Relaxed structures from a DFT study of the etch step *PtF3 + *F → PtF4(g) (the Pt is an adatom, and takes F from the terrace) on Pt(111) with 8.4 F per nm² on its terrace

They can include metastable forms and reference structures, such as a clean host or a free molecule. Learned potentials proposed many of the starting structures, and made any amorphous part.

A slab (F12Pt65), relaxed in r2SCAN+rVV10 with the first 32 atoms held:
77
Lattice="11.1024 0 0 -5.5512 9.615 0 0 0 22.5" pbc="T T F"
Pt 0 1.603 6
Pt 2.776 1.603 6
Pt 5.551 1.603 6
Pt 8.327 1.603 6
Pt -1.388 4.006 6
Pt 1.388 4.006 6
Pt 4.163 4.006 6
Pt 6.939 4.006 6
Pt -2.776 6.41 6
Pt 0 6.41 6
Pt 2.776 6.41 6
Pt 5.551 6.41 6
Pt -4.163 8.814 6
Pt -1.388 8.814 6
Pt 1.388 8.814 6
Pt 4.163 8.814 6
Pt 1.388 0.801 8.266
Pt 4.163 0.801 8.266
Pt 6.939 0.801 8.266
Pt 9.715 0.801 8.266
Pt 0 3.205 8.266
Pt 2.776 3.205 8.266
Pt 5.551 3.205 8.266
Pt 8.327 3.205 8.266
Pt -1.388 5.609 8.266
Pt 1.388 5.609 8.266
Pt 4.163 5.609 8.266
Pt 6.939 5.609 8.266
Pt -2.776 8.012 8.266
Pt 0 8.012 8.266
Pt 2.776 8.012 8.266
Pt 5.551 8.012 8.266
Pt 2.776 0.034 10.481
Pt -1.38 2.394 10.47
Pt 1.381 2.417 10.499
Pt 4.172 2.416 10.498
Pt 6.932 2.393 10.47
Pt -2.775 4.813 10.456
Pt 0.002 4.82 10.531
Pt 2.775 4.842 10.463
Pt 5.549 4.816 10.537
Pt -4.169 7.22 10.527
Pt -1.38 7.221 10.527
Pt 8.33 0.02 10.595
Pt 1.4 7.238 10.566
Pt 4.157 7.237 10.564
Pt -5.528 9.609 10.607
Pt -0.019 9.608 10.606
Pt 8.33 1.58 12.726
Pt -1.302 4.066 12.695
Pt 6.859 4.064 12.698
Pt -2.775 6.388 12.709
Pt -0.007 1.688 12.794
Pt 2.777 1.701 12.758
Pt 5.563 1.688 12.793
Pt 1.417 4.098 12.77
Pt 4.138 4.105 12.764
Pt -0.014 6.491 12.809
Pt 2.772 6.488 12.845
Pt 5.567 6.495 12.809
Pt -4.166 8.944 12.794
Pt -1.381 8.943 12.794
Pt 1.375 8.849 12.88
Pt 4.177 8.85 12.88
F 8.321 3.195 14.206
F -2.774 8.812 14.39
F -2.765 6.095 14.602
F -0.082 1.925 14.701
F 5.634 1.917 14.7
F -0.004 6.31 14.715
F 5.576 6.318 14.714
F 1.356 8.868 14.782
F 4.212 8.862 14.782
F 2.781 2.054 14.884
Pt 2.788 4.031 14.925
F 2.788 6.013 14.91
F 2.861 4.021 16.8

A slab (F12Pt65), relaxed in r2SCAN+rVV10 with the first 32 atoms held:
77
Lattice="11.1024 0 0 -5.5512 9.615 0 0 0 22.5" pbc="T T F"
Pt 0 1.603 6
Pt 2.776 1.603 6
Pt 5.551 1.603 6
Pt 8.327 1.603 6
Pt -1.388 4.006 6
Pt 1.388 4.006 6
Pt 4.163 4.006 6
Pt 6.939 4.006 6
Pt -2.776 6.41 6
Pt 0 6.41 6
Pt 2.776 6.41 6
Pt 5.551 6.41 6
Pt -4.163 8.814 6
Pt -1.388 8.814 6
Pt 1.388 8.814 6
Pt 4.163 8.814 6
Pt 1.388 0.801 8.266
Pt 4.163 0.801 8.266
Pt 6.939 0.801 8.266
Pt 9.715 0.801 8.266
Pt 0 3.205 8.266
Pt 2.776 3.205 8.266
Pt 5.551 3.205 8.266
Pt 8.327 3.205 8.266
Pt -1.388 5.609 8.266
Pt 1.388 5.609 8.266
Pt 4.163 5.609 8.266
Pt 6.939 5.609 8.266
Pt -2.776 8.012 8.266
Pt 0 8.012 8.266
Pt 2.776 8.012 8.266
Pt 5.551 8.012 8.266
Pt 8.323 0.02 10.455
Pt -1.378 2.428 10.469
Pt 1.377 2.411 10.545
Pt 6.924 2.429 10.473
Pt -2.783 4.849 10.478
Pt -0.034 4.821 10.547
Pt 2.776 4.804 10.457
Pt 1.377 7.226 10.478
Pt 4.16 7.21 10.499
Pt 2.779 0.019 10.561
Pt 5.559 0.017 10.589
Pt 11.089 0.003 10.575
Pt 4.162 2.414 10.559
Pt 5.57 4.815 10.599
Pt -4.164 7.238 10.559
Pt -1.375 7.24 10.563
Pt 8.327 1.651 12.657
Pt -1.347 4.141 12.749
Pt 2.766 6.42 12.701
Pt 4.173 8.939 12.749
Pt 2.761 1.677 12.825
Pt 5.568 1.726 12.822
Pt -0.012 1.752 12.808
Pt 1.4 4.082 12.781
Pt 4.17 4.065 12.823
Pt 6.913 4.136 12.765
Pt -2.781 6.495 12.794
Pt 5.51 6.535 12.816
Pt -0.008 6.556 12.815
Pt -4.167 8.904 12.832
Pt 1.364 8.941 12.757
Pt -1.393 8.919 12.854
F 8.312 3.646 14.301
F 2.758 8.722 14.371
F -0.364 1.77 14.697
F 2.718 1.773 14.729
F 5.835 1.838 14.716
F -2.709 6.354 14.697
F 5.331 6.558 14.721
F -4.237 8.919 14.729
F -1.257 8.858 14.752
F 3.797 4.28 14.894
Pt 2.109 5.311 14.913
F 0.422 6.343 14.9
F 2.189 5.437 16.785

A slab (F12Pt65), relaxed in r2SCAN+rVV10 with the first 32 atoms held:
77
Lattice="11.1024 0 0 -5.5512 9.615 0 0 0 22.5" pbc="T T F"
Pt 0 1.603 6
Pt 2.776 1.603 6
Pt 5.551 1.603 6
Pt 8.327 1.603 6
Pt -1.388 4.006 6
Pt 1.388 4.006 6
Pt 4.163 4.006 6
Pt 6.939 4.006 6
Pt -2.776 6.41 6
Pt 0 6.41 6
Pt 2.776 6.41 6
Pt 5.551 6.41 6
Pt -4.163 8.814 6
Pt -1.388 8.814 6
Pt 1.388 8.814 6
Pt 4.163 8.814 6
Pt 1.388 0.801 8.266
Pt 4.163 0.801 8.266
Pt 6.939 0.801 8.266
Pt 9.715 0.801 8.266
Pt 0 3.205 8.266
Pt 2.776 3.205 8.266
Pt 5.551 3.205 8.266
Pt 8.327 3.205 8.266
Pt -1.388 5.609 8.266
Pt 1.388 5.609 8.266
Pt 4.163 5.609 8.266
Pt 6.939 5.609 8.266
Pt -2.776 8.012 8.266
Pt 0 8.012 8.266
Pt 2.776 8.012 8.266
Pt 5.551 8.012 8.266
Pt 1.4 2.41 10.502
Pt 6.941 2.397 10.518
Pt 9.705 2.413 10.46
Pt -0.019 4.81 10.501
Pt 2.779 4.804 10.469
Pt 1.362 7.231 10.543
Pt -0.041 9.603 10.482
Pt 2.75 9.608 10.453
Pt 5.54 9.602 10.481
Pt 4.184 2.386 10.606
Pt 5.536 4.8 10.554
Pt 8.304 4.798 10.574
Pt -1.401 7.181 10.562
Pt 4.137 7.227 10.57
Pt 6.921 7.194 10.557
Pt -2.796 9.599 10.555
Pt 0 1.621 12.686
Pt 8.297 1.601 12.669
Pt 1.303 8.715 12.739
Pt 4.047 8.717 12.741
Pt 2.699 1.574 12.83
Pt 5.439 1.553 12.78
Pt 6.866 3.944 12.822
Pt -1.421 3.965 12.787
Pt 1.358 3.995 12.755
Pt 4.113 3.963 12.841
Pt 2.711 6.34 12.792
Pt -2.865 6.353 12.836
Pt -0.118 6.374 12.835
Pt 5.486 6.368 12.832
Pt -4.269 8.794 12.782
Pt -1.484 8.767 12.791
F 6.455 0.545 14.324
F 9.352 0.453 14.311
F 2.583 1.683 14.737
F -1.227 3.679 14.682
F 6.807 3.717 14.719
F -2.787 6.323 14.733
F 5.344 6.403 14.736
F -1.367 8.755 14.695
F -4.467 8.917 14.675
F 3.723 4.187 14.913
Pt 2.002 5.167 14.939
F 0.3 6.173 14.919
F 2.01 5.166 16.817

A slab (F12Pt65), relaxed in r2SCAN+rVV10 with the first 32 atoms held:
77
Lattice="11.1024 0 0 -5.5512 9.615 0 0 0 22.5" pbc="T T F"
Pt 0 1.603 6
Pt 2.776 1.603 6
Pt 5.551 1.603 6
Pt 8.327 1.603 6
Pt -1.388 4.006 6
Pt 1.388 4.006 6
Pt 4.163 4.006 6
Pt 6.939 4.006 6
Pt -2.776 6.41 6
Pt 0 6.41 6
Pt 2.776 6.41 6
Pt 5.551 6.41 6
Pt -4.163 8.814 6
Pt -1.388 8.814 6
Pt 1.388 8.814 6
Pt 4.163 8.814 6
Pt 1.388 0.801 8.266
Pt 4.163 0.801 8.266
Pt 6.939 0.801 8.266
Pt 9.715 0.801 8.266
Pt 0 3.205 8.266
Pt 2.776 3.205 8.266
Pt 5.551 3.205 8.266
Pt 8.327 3.205 8.266
Pt -1.388 5.609 8.266
Pt 1.388 5.609 8.266
Pt 4.163 5.609 8.266
Pt 6.939 5.609 8.266
Pt -2.776 8.012 8.266
Pt 0 8.012 8.266
Pt 2.776 8.012 8.266
Pt 5.551 8.012 8.266
Pt 2.775 0.034 10.481
Pt -1.381 2.392 10.47
Pt 1.38 2.416 10.498
Pt 4.171 2.418 10.497
Pt 6.931 2.393 10.47
Pt -2.776 4.813 10.456
Pt 0.001 4.816 10.535
Pt 2.776 4.843 10.463
Pt 5.55 4.819 10.534
Pt -4.17 7.221 10.526
Pt -1.381 7.22 10.527
Pt 8.325 0.018 10.592
Pt 1.395 7.236 10.566
Pt 4.153 7.237 10.565
Pt -5.531 9.608 10.607
Pt -0.022 9.609 10.607
Pt 8.326 1.578 12.726
Pt -1.307 4.064 12.697
Pt 6.856 4.065 12.697
Pt -2.776 6.387 12.708
Pt -0.011 1.688 12.794
Pt 2.775 1.701 12.757
Pt 5.561 1.688 12.793
Pt 1.414 4.101 12.765
Pt 4.136 4.101 12.768
Pt -0.015 6.493 12.81
Pt 2.774 6.488 12.845
Pt 5.565 6.491 12.809
Pt -4.17 8.944 12.794
Pt -1.384 8.944 12.794
Pt 1.373 8.85 12.88
Pt 4.177 8.849 12.88
F 8.324 3.212 14.204
F -2.776 8.812 14.39
F -2.781 6.1 14.602
F -0.083 1.927 14.7
F 5.631 1.931 14.7
F -0.018 6.305 14.715
F 5.562 6.321 14.715
F 1.343 8.867 14.782
F 4.191 8.869 14.782
F 2.775 2.054 14.882
Pt 2.772 4.031 14.924
F 2.773 6.013 14.91
F 2.75 4.017 16.801

A slab (F8Pt64), relaxed in r2SCAN+rVV10 with the first 32 atoms held:
72
Lattice="11.1024 0 0 -5.5512 9.615 0 0 0 22.5" pbc="T T F"
Pt 0 1.603 6
Pt 2.776 1.603 6
Pt 5.551 1.603 6
Pt 8.327 1.603 6
Pt -1.388 4.006 6
Pt 1.388 4.006 6
Pt 4.163 4.006 6
Pt 6.939 4.006 6
Pt -2.776 6.41 6
Pt 0 6.41 6
Pt 2.776 6.41 6
Pt 5.551 6.41 6
Pt -4.163 8.814 6
Pt -1.388 8.814 6
Pt 1.388 8.814 6
Pt 4.163 8.814 6
Pt 1.388 0.801 8.266
Pt 4.163 0.801 8.266
Pt 6.939 0.801 8.266
Pt 9.715 0.801 8.266
Pt 0 3.205 8.266
Pt 2.776 3.205 8.266
Pt 5.551 3.205 8.266
Pt 8.327 3.205 8.266
Pt -1.388 5.609 8.266
Pt 1.388 5.609 8.266
Pt 4.163 5.609 8.266
Pt 6.939 5.609 8.266
Pt -2.776 8.012 8.266
Pt 0 8.012 8.266
Pt 2.776 8.012 8.266
Pt 5.551 8.012 8.266
Pt 2.772 0.318 10.501
Pt -1.357 2.643 10.53
Pt 1.373 2.719 10.525
Pt 4.181 2.733 10.526
Pt 6.904 2.663 10.537
Pt -2.776 5.063 10.488
Pt 2.784 5.123 10.502
Pt -1.39 7.509 10.501
Pt 8.321 0.243 10.568
Pt 0.026 0.274 10.625
Pt 5.528 0.296 10.598
Pt -0.043 5.088 10.561
Pt 5.61 5.108 10.597
Pt -4.14 7.505 10.586
Pt 1.34 7.485 10.573
Pt 4.205 7.495 10.557
Pt 4.179 0.103 12.814
Pt 8.323 2.411 12.779
Pt 2.777 2.495 12.785
Pt -1.354 4.825 12.812
Pt 1.43 4.855 12.846
Pt 2.789 7.201 12.839
Pt -2.785 7.263 12.782
Pt 6.95 0.016 12.883
Pt 9.704 0.022 12.893
Pt 1.37 0.091 12.861
Pt -0.002 2.482 12.881
Pt 5.559 2.496 12.886
Pt 4.125 4.849 12.857
Pt 6.926 4.854 12.859
Pt 0.048 7.245 12.863
Pt 5.532 7.228 12.909
F -1.338 7.217 14.443
F 2.746 0.09 14.462
F 8.312 4.734 14.459
F 9.656 0.019 14.808
F 5.322 2.522 14.805
F 0.237 2.561 14.8
F 5.662 7.089 14.828
F 1.284 9.5 14.798

A slab (F8Pt64), relaxed in r2SCAN+rVV10 with the first 32 atoms held:
72
Lattice="11.1024 0 0 -5.5512 9.615 0 0 0 22.5" pbc="T T F"
Pt 0 1.603 6
Pt 2.776 1.603 6
Pt 5.551 1.603 6
Pt 8.327 1.603 6
Pt -1.388 4.006 6
Pt 1.388 4.006 6
Pt 4.163 4.006 6
Pt 6.939 4.006 6
Pt -2.776 6.41 6
Pt 0 6.41 6
Pt 2.776 6.41 6
Pt 5.551 6.41 6
Pt -4.163 8.814 6
Pt -1.388 8.814 6
Pt 1.388 8.814 6
Pt 4.163 8.814 6
Pt 1.388 0.801 8.266
Pt 4.163 0.801 8.266
Pt 6.939 0.801 8.266
Pt 9.715 0.801 8.266
Pt 0 3.205 8.266
Pt 2.776 3.205 8.266
Pt 5.551 3.205 8.266
Pt 8.327 3.205 8.266
Pt -1.388 5.609 8.266
Pt 1.388 5.609 8.266
Pt 4.163 5.609 8.266
Pt 6.939 5.609 8.266
Pt -2.776 8.012 8.266
Pt 0 8.012 8.266
Pt 2.776 8.012 8.266
Pt 5.551 8.012 8.266
Pt -0.002 0.298 10.5
Pt 5.549 0.299 10.5
Pt -1.388 2.701 10.494
Pt 4.163 2.701 10.494
Pt -2.807 5.112 10.521
Pt 0.031 5.107 10.513
Pt 2.744 5.112 10.521
Pt 5.582 5.108 10.513
Pt -1.393 7.506 10.491
Pt 4.158 7.506 10.491
Pt 2.748 0.299 10.628
Pt 8.299 0.299 10.628
Pt 1.399 2.702 10.644
Pt 6.95 2.702 10.643
Pt -4.156 7.518 10.645
Pt 1.395 7.518 10.645
Pt -1.394 4.897 12.734
Pt 4.156 4.897 12.734
Pt 4.148 0.101 12.811
Pt 9.699 0.101 12.811
Pt 0.016 2.541 12.844
Pt 5.567 2.541 12.844
Pt 0.003 7.289 12.838
Pt 5.553 7.289 12.838
Pt 1.408 0.134 12.897
Pt 6.96 0.134 12.897
Pt 2.762 2.545 12.888
Pt 8.313 2.546 12.888
Pt 1.386 4.933 12.893
Pt 6.938 4.933 12.893
Pt -2.796 7.319 12.883
Pt 2.755 7.319 12.883
F 0.069 0.075 14.488
F 5.621 0.077 14.489
F -1.412 2.546 14.492
F 4.14 2.546 14.492
F -1.416 7.206 14.485
F 4.134 7.206 14.485
F 1.356 4.908 14.829
F 6.906 4.91 14.829

A slab (F8Pt64), relaxed in r2SCAN+rVV10 with the first 32 atoms held:
72
Lattice="11.1024 0 0 -5.5512 9.615 0 0 0 22.5" pbc="T T F"
Pt 0 1.603 6
Pt 2.776 1.603 6
Pt 5.551 1.603 6
Pt 8.327 1.603 6
Pt -1.388 4.006 6
Pt 1.388 4.006 6
Pt 4.163 4.006 6
Pt 6.939 4.006 6
Pt -2.776 6.41 6
Pt 0 6.41 6
Pt 2.776 6.41 6
Pt 5.551 6.41 6
Pt -4.163 8.814 6
Pt -1.388 8.814 6
Pt 1.388 8.814 6
Pt 4.163 8.814 6
Pt 1.388 0.801 8.266
Pt 4.163 0.801 8.266
Pt 6.939 0.801 8.266
Pt 9.715 0.801 8.266
Pt 0 3.205 8.266
Pt 2.776 3.205 8.266
Pt 5.551 3.205 8.266
Pt 8.327 3.205 8.266
Pt -1.388 5.609 8.266
Pt 1.388 5.609 8.266
Pt 4.163 5.609 8.266
Pt 6.939 5.609 8.266
Pt -2.776 8.012 8.266
Pt 0 8.012 8.266
Pt 2.776 8.012 8.266
Pt 5.551 8.012 8.266
Pt 0.006 0.281 10.492
Pt 5.548 0.316 10.498
Pt -1.419 2.713 10.525
Pt 1.417 2.696 10.517
Pt 4.135 2.709 10.525
Pt 6.97 2.723 10.523
Pt -0.007 5.095 10.49
Pt 5.556 5.118 10.497
Pt -4.122 7.514 10.523
Pt 1.378 7.517 10.499
Pt 8.337 0.316 10.641
Pt 2.783 5.108 10.637
Pt -1.376 7.514 10.596
Pt 4.097 7.514 10.555
Pt 2.781 0.294 10.669
Pt -2.772 5.125 10.675
Pt -0.004 2.464 12.739
Pt 5.552 2.517 12.746
Pt 6.957 0.143 12.841
Pt 1.394 4.876 12.831
Pt -0.016 7.313 12.794
Pt 5.565 7.297 12.754
Pt 1.398 0.103 12.885
Pt 4.156 0.137 12.894
Pt 9.709 0.115 12.874
Pt 2.778 2.515 12.891
Pt 8.327 2.536 12.896
Pt -1.395 4.909 12.89
Pt 4.148 4.927 12.874
Pt 6.946 4.926 12.889
Pt -2.784 7.334 12.926
Pt 2.813 7.342 12.875
F -0.002 0.057 14.508
F 5.533 0.139 14.488
F -0.014 4.793 14.48
F 5.537 4.867 14.508
F 1.452 7.281 14.466
F 2.757 2.513 14.826
F 8.315 2.488 14.83
F -2.875 7.314 14.855

A slab (F12Pt65), relaxed in r2SCAN+rVV10 with the first 32 atoms held:
77
Lattice="11.1024 0 0 -5.5512 9.615 0 0 0 22.5" pbc="T T F"
Pt 0 1.603 6
Pt 2.776 1.603 6
Pt 5.551 1.603 6
Pt 8.327 1.603 6
Pt -1.388 4.006 6
Pt 1.388 4.006 6
Pt 4.163 4.006 6
Pt 6.939 4.006 6
Pt -2.776 6.41 6
Pt 0 6.41 6
Pt 2.776 6.41 6
Pt 5.551 6.41 6
Pt -4.163 8.814 6
Pt -1.388 8.814 6
Pt 1.388 8.814 6
Pt 4.163 8.814 6
Pt 1.388 0.801 8.266
Pt 4.163 0.801 8.266
Pt 6.939 0.801 8.266
Pt 9.715 0.801 8.266
Pt 0 3.205 8.266
Pt 2.776 3.205 8.266
Pt 5.551 3.205 8.266
Pt 8.327 3.205 8.266
Pt -1.388 5.609 8.266
Pt 1.388 5.609 8.266
Pt 4.163 5.609 8.266
Pt 6.939 5.609 8.266
Pt -2.776 8.012 8.266
Pt 0 8.012 8.266
Pt 2.776 8.012 8.266
Pt 5.551 8.012 8.266
Pt 0.228 4.614 10.492
Pt -3.885 7.058 10.502
Pt 1.637 7.064 10.538
Pt 4.423 7.05 10.485
Pt 0.223 9.497 10.488
Pt 3.012 9.473 10.482
Pt -1.171 2.229 10.609
Pt 1.636 2.264 10.624
Pt 4.386 2.292 10.567
Pt 7.147 2.271 10.602
Pt -2.514 4.66 10.573
Pt 3.034 4.697 10.594
Pt 5.826 4.679 10.606
Pt -1.106 7.102 10.575
Pt -5.312 9.455 10.566
Pt -2.558 9.458 10.605
Pt 9.09 1.119 12.85
Pt 6.31 1.181 12.825
Pt 0.766 5.932 12.75
Pt 3.553 5.947 12.849
Pt 6.365 5.932 12.83
Pt -0.589 8.342 12.846
Pt 2.147 8.321 12.772
Pt 4.966 8.351 12.772
Pt 0.749 1.123 12.913
Pt 3.489 1.193 12.867
Pt -0.666 3.463 12.873
Pt 7.692 3.536 12.919
Pt 2.089 3.558 12.927
Pt 4.892 3.569 12.893
Pt -1.965 5.897 12.86
Pt -3.329 8.357 12.859
F 4.229 7.14 14.438
F 0.124 9.56 14.436
F 8.459 0.044 14.467
F -4.039 7.193 14.469
F 0.537 0.961 14.817
F 3.388 1.258 14.779
F 4.85 3.696 14.805
F 7.752 3.681 14.833
F -0.567 3.682 14.953
F 2.06 4.301 15.056
F -1.311 6.324 15.067
Pt 0.416 5.39 15.189
F 1.371 7.03 15.421

A slab (F12Pt65), relaxed in r2SCAN+rVV10 with the first 32 atoms held:
77
Lattice="11.1024 0 0 -5.5512 9.615 0 0 0 22.5" pbc="T T F"
Pt 0 1.603 6
Pt 2.776 1.603 6
Pt 5.551 1.603 6
Pt 8.327 1.603 6
Pt -1.388 4.006 6
Pt 1.388 4.006 6
Pt 4.163 4.006 6
Pt 6.939 4.006 6
Pt -2.776 6.41 6
Pt 0 6.41 6
Pt 2.776 6.41 6
Pt 5.551 6.41 6
Pt -4.163 8.814 6
Pt -1.388 8.814 6
Pt 1.388 8.814 6
Pt 4.163 8.814 6
Pt 1.388 0.801 8.266
Pt 4.163 0.801 8.266
Pt 6.939 0.801 8.266
Pt 9.715 0.801 8.266
Pt 0 3.205 8.266
Pt 2.776 3.205 8.266
Pt 5.551 3.205 8.266
Pt 8.327 3.205 8.266
Pt -1.388 5.609 8.266
Pt 1.388 5.609 8.266
Pt 4.163 5.609 8.266
Pt 6.939 5.609 8.266
Pt -2.776 8.012 8.266
Pt 0 8.012 8.266
Pt 2.776 8.012 8.266
Pt 5.551 8.012 8.266
Pt 4.408 2.194 10.494
Pt 5.796 4.621 10.49
Pt -2.514 4.652 10.487
Pt 0.281 4.655 10.502
Pt -3.906 7.081 10.507
Pt 4.411 7.089 10.495
Pt -1.098 2.268 10.605
Pt 1.661 2.251 10.569
Pt 7.225 2.277 10.595
Pt 3.06 4.694 10.568
Pt -1.145 7.052 10.59
Pt 1.618 7.052 10.607
Pt -5.317 9.472 10.634
Pt -2.527 9.454 10.598
Pt 0.276 9.466 10.62
Pt 3.029 9.492 10.576
Pt 4.947 3.528 12.727
Pt 6.314 5.92 12.75
Pt -0.573 3.536 12.826
Pt 7.719 3.55 12.841
Pt 3.595 5.93 12.843
Pt -1.989 5.958 12.803
Pt 3.505 1.03 12.879
Pt 0.759 1.137 12.932
Pt 6.27 1.141 12.92
Pt 9.073 1.16 12.897
Pt 2.215 3.486 12.852
Pt 0.847 5.95 12.86
Pt -3.414 8.31 12.886
Pt -0.614 8.32 12.919
Pt 2.145 8.385 12.872
Pt 4.964 8.37 12.867
F -2.727 4.802 14.447
F 0.136 4.793 14.468
F 4.38 7.138 14.463
F 9.028 1.313 14.807
F 0.829 1.43 14.828
F -3.636 8.029 14.778
F -0.706 8.255 14.83
F 2.087 8.457 14.783
F 3.617 1.297 14.958
F 6.247 1.903 15.038
F 2.887 3.943 15.048
Pt 4.608 2.999 15.167
F 5.581 4.644 15.344

A slab (F12Pt65), relaxed in r2SCAN+rVV10 with the first 32 atoms held:
77
Lattice="11.1024 0 0 -5.5512 9.615 0 0 0 22.5" pbc="T T F"
Pt 0 1.603 6
Pt 2.776 1.603 6
Pt 5.551 1.603 6
Pt 8.327 1.603 6
Pt -1.388 4.006 6
Pt 1.388 4.006 6
Pt 4.163 4.006 6
Pt 6.939 4.006 6
Pt -2.776 6.41 6
Pt 0 6.41 6
Pt 2.776 6.41 6
Pt 5.551 6.41 6
Pt -4.163 8.814 6
Pt -1.388 8.814 6
Pt 1.388 8.814 6
Pt 4.163 8.814 6
Pt 1.388 0.801 8.266
Pt 4.163 0.801 8.266
Pt 6.939 0.801 8.266
Pt 9.715 0.801 8.266
Pt 0 3.205 8.266
Pt 2.776 3.205 8.266
Pt 5.551 3.205 8.266
Pt 8.327 3.205 8.266
Pt -1.388 5.609 8.266
Pt 1.388 5.609 8.266
Pt 4.163 5.609 8.266
Pt 6.939 5.609 8.266
Pt -2.776 8.012 8.266
Pt 0 8.012 8.266
Pt 2.776 8.012 8.266
Pt 5.551 8.012 8.266
Pt 7.201 2.3 10.526
Pt 0.257 4.606 10.508
Pt 4.427 7.049 10.488
Pt -3.874 7.06 10.502
Pt 0.225 9.472 10.502
Pt 3.014 9.467 10.479
Pt -1.134 2.211 10.597
Pt 1.664 2.254 10.631
Pt 4.411 2.28 10.572
Pt -2.485 4.665 10.584
Pt 3.047 4.692 10.598
Pt 5.842 4.682 10.6
Pt -1.104 7.073 10.568
Pt 1.641 7.069 10.568
Pt -5.291 9.446 10.568
Pt -2.535 9.455 10.631
Pt 9.073 1.128 12.83
Pt 6.294 1.187 12.778
Pt 0.795 5.943 12.787
Pt 6.377 5.939 12.825
Pt 2.118 8.354 12.802
Pt 4.956 8.364 12.774
Pt 0.77 1.117 12.915
Pt 3.536 1.185 12.905
Pt -0.64 3.459 12.856
Pt 2.117 3.539 12.934
Pt 7.708 3.536 12.885
Pt 4.914 3.578 12.882
Pt -1.914 5.911 12.878
Pt 3.549 5.958 12.852
Pt -3.335 8.355 12.871
Pt -0.6 8.396 12.858
F 4.221 7.167 14.436
F 8.317 0.03 14.451
F -4.04 7.182 14.473
F 0.573 0.937 14.819
F 3.496 1.319 14.813
F 7.722 3.537 14.806
F 4.877 3.76 14.792
F -0.448 8.672 14.754
F -0.617 3.554 14.94
F 2.065 4.174 15.065
F -1.361 6.113 15.061
Pt 0.406 5.236 15.201
F 1.444 6.804 15.511
